Relaxed crystal structures

LiCaAu2 (Fm-3m), relaxed in r2SCAN:
{"group": "Fm-3m", "cell": {"a": 6.875}, "sites": [["Au", "8c", 0.25, 0.25, 0.25], ["Li", "4a", 0, 0, 0], ["Ca", "4b", 0.5, 0.5, 0.5]]}

LiMgAu2 (Fm-3m), relaxed in r2SCAN:
{"group": "Fm-3m", "cell": {"a": 6.385}, "sites": [["Au", "8c", 0.25, 0.25, 0.25], ["Li", "4a", 0, 0, 0], ["Mg", "4b", 0.5, 0.5, 0.5]]}

MgCuAu2 (Fm-3m), relaxed in r2SCAN:
{"group": "Fm-3m", "cell": {"a": 6.325}, "sites": [["Au", "8c", 0.25, 0.25, 0.25], ["Cu", "4a", 0, 0, 0], ["Mg", "4b", 0.5, 0.5, 0.5]]}

KBaAu2 (Fm-3m), relaxed in PBEsol:
{"group": "Fm-3m", "cell": {"a": 7.757}, "sites": [["Au", "8c", 0.25, 0.25, 0.25], ["K", "4a", 0, 0, 0], ["Ba", "4b", 0.5, 0.5, 0.5]]}

NaSrAu2 (Fm-3m), relaxed in PBEsol:
{"group": "Fm-3m", "cell": {"a": 7.276}, "sites": [["Au", "8c", 0.25, 0.25, 0.25], ["Na", "4a", 0, 0, 0], ["Sr", "4b", 0.5, 0.5, 0.5]]}

SrCaAu2 (Fm-3m), relaxed in PBEsol:
{"group": "Fm-3m", "cell": {"a": 7.335}, "sites": [["Au", "8c", 0.25, 0.25, 0.25], ["Ca", "4a", 0, 0, 0], ["Sr", "4b", 0.5, 0.5, 0.5]]}

SrCaAu2 (Fm-3m), relaxed in r2SCAN:
{"group": "Fm-3m", "cell": {"a": 7.424}, "sites": [["Au", "8c", 0.25, 0.25, 0.25], ["Ca", "4a", 0, 0, 0], ["Sr", "4b", 0.5, 0.5, 0.5]]}

CaYAu2 (Fm-3m), relaxed in r2SCAN:
{"group": "Fm-3m", "cell": {"a": 7.163}, "sites": [["Au", "8c", 0.25, 0.25, 0.25], ["Ca", "4a", 0, 0, 0], ["Y", "4b", 0.5, 0.5, 0.5]]}

LuYAu2 (Fm-3m), relaxed in PBEsol:
{"group": "Fm-3m", "cell": {"a": 7.029}, "sites": [["Au", "8c", 0.25, 0.25, 0.25], ["Lu", "4a", 0, 0, 0], ["Y", "4b", 0.5, 0.5, 0.5]]}

LiAgAu2 (P4/mmm), relaxed in PBEsol:
{"group": "P4/mmm", "cell": {"a": 3.966, "c": 4.026}, "sites": [["Li", "1a", 0, 0, 0], ["Ag", "1c", 0.5, 0.5, 0], ["Au", "2e", 0, 0.5, 0.5]]}

NaAgAu2 (P4/mmm), relaxed in r2SCAN:
{"group": "P4/mmm", "cell": {"a": 4.113, "c": 4.216}, "sites": [["Na", "1a", 0, 0, 0], ["Ag", "1c", 0.5, 0.5, 0], ["Au", "2e", 0, 0.5, 0.5]]}

LiAgAu2 (P4/mmm), relaxed in r2SCAN:
{"group": "P4/mmm", "cell": {"a": 4.022, "c": 4.038}, "sites": [["Li", "1a", 0, 0, 0], ["Ag", "1c", 0.5, 0.5, 0], ["Au", "2e", 0, 0.5, 0.5]]}
